Relaxed crystal structures

LaCoAs2 (P4/nmm), relaxed in r2SCAN:
{"group": "P4/nmm", "origin": 2, "cell": {"a": 3.975, "c": 10.269}, "sites": [["La", "2c", 0.25, 0.25, 0.2613], ["Co", "2a", 0.75, 0.25, 0], ["As", "2b", 0.75, 0.25, 0.5], ["As", "2c", 0.25, 0.25, 0.8766]]}
